Relaxed structures: amorphous Al0.7Sn0.3O1.2N0.3 on GaN

The learned potential PET-MAD made the insulator by melting and quenching. DFT then relaxed each cell, the stacks only partly.

A periodic stack with two interfaces, and hydrogen caps where the channel is cut (Al35Ga120H18N137O66Sn15), relaxed in r2SCAN:
391
Lattice="9.5674 5.5237 0 -9.5674 5.5237 0 0 0 46.5903" pbc="T T T"
Ga -4.716 2.85 0.002
Ga -9.512 5.519 0.017
Ga -6.32 5.559 0.085
Ga -3.154 5.6 0.083
Ga -1.551 8.338 0.057
Ga -1.554 2.792 0.278
N -3.152 1.891 0.649
N 0.057 1.862 0.598
N 3.251 1.907 0.619
N -1.541 4.644 0.615
N 1.637 4.602 0.622
N 7.986 4.69 0.626
N 0.064 7.35 0.582
N 3.266 7.373 0.582
N -7.918 4.604 0.664
N 4.813 4.635 0.669
N -4.732 4.667 0.721
N -3.124 7.423 0.712
Ga 0.014 7.36 2.548
Ga 0.024 1.834 2.608
Ga 3.203 1.858 2.573
Ga -4.781 4.611 2.627
Ga -1.585 4.629 2.608
Ga 1.602 4.605 2.566
Ga 4.784 4.605 2.583
Ga 7.966 4.618 2.577
Ga -3.187 7.381 2.618
Ga 3.193 7.363 2.553
Ga 6.366 7.359 2.611
Ga 1.605 10.116 2.593
N 0 0 3.237
N -4.784 2.762 3.237
N -1.595 2.762 3.237
N 1.595 2.762 3.237
N 4.784 2.762 3.237
N -6.378 5.524 3.237
N -3.189 5.524 3.237
N 0 5.524 3.237
N 3.189 5.524 3.237
N 6.378 5.524 3.237
N -1.595 8.286 3.237
N 1.595 8.286 3.237
Ga 0 0 5.194
Ga -4.784 2.762 5.194
Ga -1.595 2.762 5.194
Ga 1.595 2.762 5.194
Ga 4.784 2.762 5.194
Ga -6.378 5.524 5.194
Ga -3.189 5.524 5.194
Ga 0 5.524 5.194
Ga 3.189 5.524 5.194
Ga 6.378 5.524 5.194
Ga -1.595 8.286 5.194
Ga 1.595 8.286 5.194
N -3.189 1.841 5.835
N 0 1.841 5.835
N 3.189 1.841 5.835
N -7.973 4.603 5.835
N -4.784 4.603 5.835
N -1.595 4.603 5.835
N 1.595 4.603 5.835
N 4.784 4.603 5.835
N 7.973 4.603 5.835
N -3.189 7.365 5.835
N 0 7.365 5.835
N 3.189 7.365 5.835
Ga -3.189 1.841 7.791
Ga 0 1.841 7.791
Ga 3.189 1.841 7.791
Ga -7.973 4.603 7.791
Ga -4.784 4.603 7.791
Ga -1.595 4.603 7.791
Ga 1.595 4.603 7.791
Ga 4.784 4.603 7.791
Ga 7.973 4.603 7.791
Ga -3.189 7.365 7.791
Ga 0 7.365 7.791
Ga 3.189 7.365 7.791
N 0 0 8.432
N -4.784 2.762 8.432
N -1.595 2.762 8.432
N 1.595 2.762 8.432
N 4.784 2.762 8.432
N -6.378 5.524 8.432
N -3.189 5.524 8.432
N 0 5.524 8.432
N 3.189 5.524 8.432
N 6.378 5.524 8.432
N -1.595 8.286 8.432
N 1.595 8.286 8.432
Ga 0 0 10.389
Ga -4.784 2.762 10.389
Ga -1.595 2.762 10.389
Ga 1.595 2.762 10.389
Ga 4.784 2.762 10.389
Ga -6.378 5.524 10.389
Ga -3.189 5.524 10.389
Ga 0 5.524 10.389
Ga 3.189 5.524 10.389
Ga 6.378 5.524 10.389
Ga -1.595 8.286 10.389
Ga 1.595 8.286 10.389
N -3.189 1.841 11.029
N 0 1.841 11.029
N 3.189 1.841 11.029
N -7.973 4.603 11.029
N -4.784 4.603 11.029
N -1.595 4.603 11.029
N 1.595 4.603 11.029
N 4.784 4.603 11.029
N 7.973 4.603 11.029
N -3.189 7.365 11.029
N 0 7.365 11.029
N 3.189 7.365 11.029
H -3.189 1.841 12.049
H 0 1.841 12.049
H 3.189 1.841 12.049
H -7.973 4.603 12.049
H -1.595 4.603 12.049
H 4.784 4.603 12.049
H -3.189 7.365 12.049
H 0 7.365 12.049
H 3.189 7.365 12.049
H -3.189 1.841 16.009
H 0 1.841 16.009
H 3.189 1.841 16.009
H -7.973 4.603 16.009
H -1.595 4.603 16.009
H 4.784 4.603 16.009
H -3.189 7.365 16.009
H 0 7.365 16.009
H 3.189 7.365 16.009
N -3.189 1.841 17.029
N 0 1.841 17.029
N 3.189 1.841 17.029
N -7.973 4.603 17.029
N -4.784 4.603 17.029
N -1.595 4.603 17.029
N 1.595 4.603 17.029
N 4.784 4.603 17.029
N 7.973 4.603 17.029
N -3.189 7.365 17.029
N 0 7.365 17.029
N 3.189 7.365 17.029
Ga 0 0 17.669
Ga -4.784 2.762 17.669
Ga -1.595 2.762 17.669
Ga 1.595 2.762 17.669
Ga 4.784 2.762 17.669
Ga -6.378 5.524 17.669
Ga -3.189 5.524 17.669
Ga 0 5.524 17.669
Ga 3.189 5.524 17.669
Ga 6.378 5.524 17.669
Ga -1.595 8.286 17.669
Ga 1.595 8.286 17.669
N 0 0 19.626
N -4.784 2.762 19.626
N -1.595 2.762 19.626
N 1.595 2.762 19.626
N 4.784 2.762 19.626
N -6.378 5.524 19.626
N -3.189 5.524 19.626
N 0 5.524 19.626
N 3.189 5.524 19.626
N 6.378 5.524 19.626
N -1.595 8.286 19.626
N 1.595 8.286 19.626
Ga -3.189 1.841 20.266
Ga 0 1.841 20.266
Ga 3.189 1.841 20.266
Ga -7.973 4.603 20.266
Ga -4.784 4.603 20.266
Ga -1.595 4.603 20.266
Ga 1.595 4.603 20.266
Ga 4.784 4.603 20.266
Ga 7.973 4.603 20.266
Ga -3.189 7.365 20.266
Ga 0 7.365 20.266
Ga 3.189 7.365 20.266
N -3.189 1.841 22.223
N 0 1.841 22.223
N 3.189 1.841 22.223
N -7.973 4.603 22.223
N -4.784 4.603 22.223
N -1.595 4.603 22.223
N 1.595 4.603 22.223
N 4.784 4.603 22.223
N 7.973 4.603 22.223
N -3.189 7.365 22.223
N 0 7.365 22.223
N 3.189 7.365 22.223
Ga 0 0 22.863
Ga -4.784 2.762 22.863
Ga -1.595 2.762 22.863
Ga 1.595 2.762 22.863
Ga 4.784 2.762 22.863
Ga -6.378 5.524 22.863
Ga -3.189 5.524 22.863
Ga 0 5.524 22.863
Ga 3.189 5.524 22.863
Ga 6.378 5.524 22.863
Ga -1.595 8.286 22.863
Ga 1.595 8.286 22.863
N 0 0 24.82
N -4.784 2.762 24.82
N -1.595 2.762 24.82
N 1.595 2.762 24.82
N 4.784 2.762 24.82
N -6.378 5.524 24.82
N -3.189 5.524 24.82
N 0 5.524 24.82
N 3.189 5.524 24.82
N 6.378 5.524 24.82
N -1.595 8.286 24.82
N 1.595 8.286 24.82
Ga 0.002 1.839 25.435
Ga -1.6 4.612 25.439
Ga -3.2 7.358 25.434
Ga -4.791 4.6 25.468
Ga 1.596 4.607 25.473
Ga 4.761 4.601 25.492
Ga 7.967 4.608 25.482
Ga -6.388 7.348 25.479
Ga 3.198 7.344 25.496
Ga -0.002 7.37 25.459
Ga 6.366 7.353 25.458
Ga 1.587 10.127 25.487
N -0.033 1.828 27.347
N 4.684 4.547 27.446
N -4.837 4.563 27.412
N -1.649 4.612 27.375
N 1.537 4.591 27.41
N 7.916 4.588 27.443
N -3.257 7.324 27.354
N 6.335 7.309 27.419
N -0.034 7.374 27.42
N -6.444 7.274 27.46
N 3.201 7.289 27.459
N 1.535 10.089 27.463
Ga -1.627 2.744 27.894
Ga 1.538 2.745 28.023
Ga -0.054 5.506 28.006
Ga -4.843 8.216 28.001
Ga 1.604 8.244 28.024
Ga -1.675 8.265 27.988
Ga -6.439 5.413 28.123
Ga -3.259 5.505 28.055
Ga 6.296 5.47 28.084
Ga 9.505 5.529 28.125
Ga 4.773 8.254 28.077
Ga 3.104 5.441 28.27
O -1.603 2.874 29.75
O -2.116 8.049 29.795
O -0.137 0.384 29.866
O 1.382 2.762 29.863
O 5.971 5.162 29.876
O -0.188 5.887 29.862
O -4.953 8.024 29.905
O 1.932 7.988 29.854
O -4.514 2.888 29.956
O -6.306 5.003 30.046
N -3.215 5.446 29.979
N 2.762 5.317 30.178
Al -0.153 2.02 30.407
Al -2.987 3.672 30.542
Al -1.751 6.456 30.529
Al 1.341 6.446 30.673
Al -3.173 9.18 30.81
Sn -5.025 6.249 31.025
Sn 3.069 3.492 31.143
Sn 3.274 8.684 31.213
Al 5.217 5.844 31.42
O -1.789 9.497 31.815
O 4.142 7.071 32.004
O -0.3 2.267 32.126
N 4.928 4.063 32.061
O 0.829 7.324 32.069
O -2.522 3.701 32.217
O 6.729 6.264 32.214
O -1.712 6.708 32.243
N 2.788 1.697 32.254
Al -0.485 8.445 32.447
O 0.819 9.926 32.62
N -4.553 5.629 32.839
Sn 0.824 0.891 33.079
Al -2.106 2.13 33.062
O 3.152 8.838 33.227
Al 7.494 4.934 33.384
Sn -2.644 5.406 33.539
Al -5.811 6.474 33.922
O -1.068 0.822 33.979
Al 4.674 4.19 33.97
Al 4.129 7.305 33.964
O -1.141 8.986 34.004
Al 1.735 9.427 34.104
O -3.672 2.158 34.188
O 3.711 5.61 34.191
N -7.492 5.748 34.628
O -5.054 7.997 34.608
O 6.239 4.665 34.679
O -1.838 3.799 34.79
N -2.284 6.611 35.279
O 0.898 8.327 35.303
O -4.925 5.479 35.485
Al -1.027 8.176 35.486
O 3.627 8.17 35.591
Al -2.825 2.458 35.681
Al -4.36 7.084 36.044
Al -5.202 4.029 36.508
Al 6.442 4.942 36.46
Sn -1.89 5.022 36.571
Al 2.104 7.983 36.626
Sn -7.507 6.058 36.736
N 7.061 6.609 36.806
O -1.805 9.15 36.779
O 0.058 4.609 36.955
O -6 7.316 36.992
N -3.424 3.703 37.077
O 2.222 6.316 37.312
O 4.87 4.647 37.35
N -6.871 4.191 37.453
N 0.507 1.426 37.568
O -3.752 7.634 37.611
O -1.307 6.452 37.894
O 0.646 8.001 37.908
Al 0.497 6.155 37.988
Al 4.278 3.046 38.118
Al -2.111 7.989 38.152
Al 3.527 5.605 38.312
Sn 0.713 3.295 38.38
O 2.672 3.851 38.426
Sn -3.119 2.049 38.509
O 4.477 7.191 38.658
Al -0.651 0.695 38.889
Sn 1.542 9.173 39.243
N -1.071 2.555 39.365
O 0.573 5.126 39.469
O 7.184 5.732 39.471
O 4.9 3.579 39.751
N -1.923 8.556 39.816
N 0.503 10.719 39.901
O 3.122 5.981 40.142
Al 6.476 4.319 40.316
O -5.821 6.583 40.497
Al 4.157 7.462 40.53
O 3.156 9.093 40.473
O -3.647 2.497 40.562
O 0.939 7.51 40.683
Al 1.515 5.807 40.792
Sn -1.769 2.659 41.301
Sn -0.927 7.91 41.342
Al -6.32 5.175 41.356
Sn -5.04 8.085 41.506
Al -9.338 5.505 41.654
N 6.075 3.908 42.138
O -0.865 1.189 42.175
O 1.005 5.046 42.326
O -7.716 5.829 42.396
O 4.062 6.919 42.368
O -0.196 9.499 42.425
O 3.294 3.685 42.687
O -1.715 3.978 42.685
O -5.45 4.375 42.663
O -4.333 6.776 42.896
N -1.436 6.838 42.882
Al -0.639 5.258 43.149
Sn 4.93 4.799 43.589
Sn 3.388 8.249 43.622
Al 1.885 4.247 43.746
Al -2.901 7.526 43.85
Al -4.691 5.339 43.958
Al -7.787 6.369 44.077
Al 0.051 9.184 44.113
O 1.636 2.569 44.615
N 1.621 8.302 44.581
O 0.256 4.939 44.699
O 3.128 5.197 44.713
O -4.759 3.439 44.85
O -9.161 5.391 44.767
O -6.265 5.795 44.825
O 5.887 6.03 44.811
O -4.144 8.629 44.809
O -1.455 8.559 44.837
O -3.248 5.901 44.879
Ga 1.66 2.791 46.52
Ga 0.082 5.506 46.458
Ga 6.357 5.567 46.5
Ga 1.68 8.282 46.477
Ga 3.242 5.514 46.552
Ga -4.677 8.345 46.552
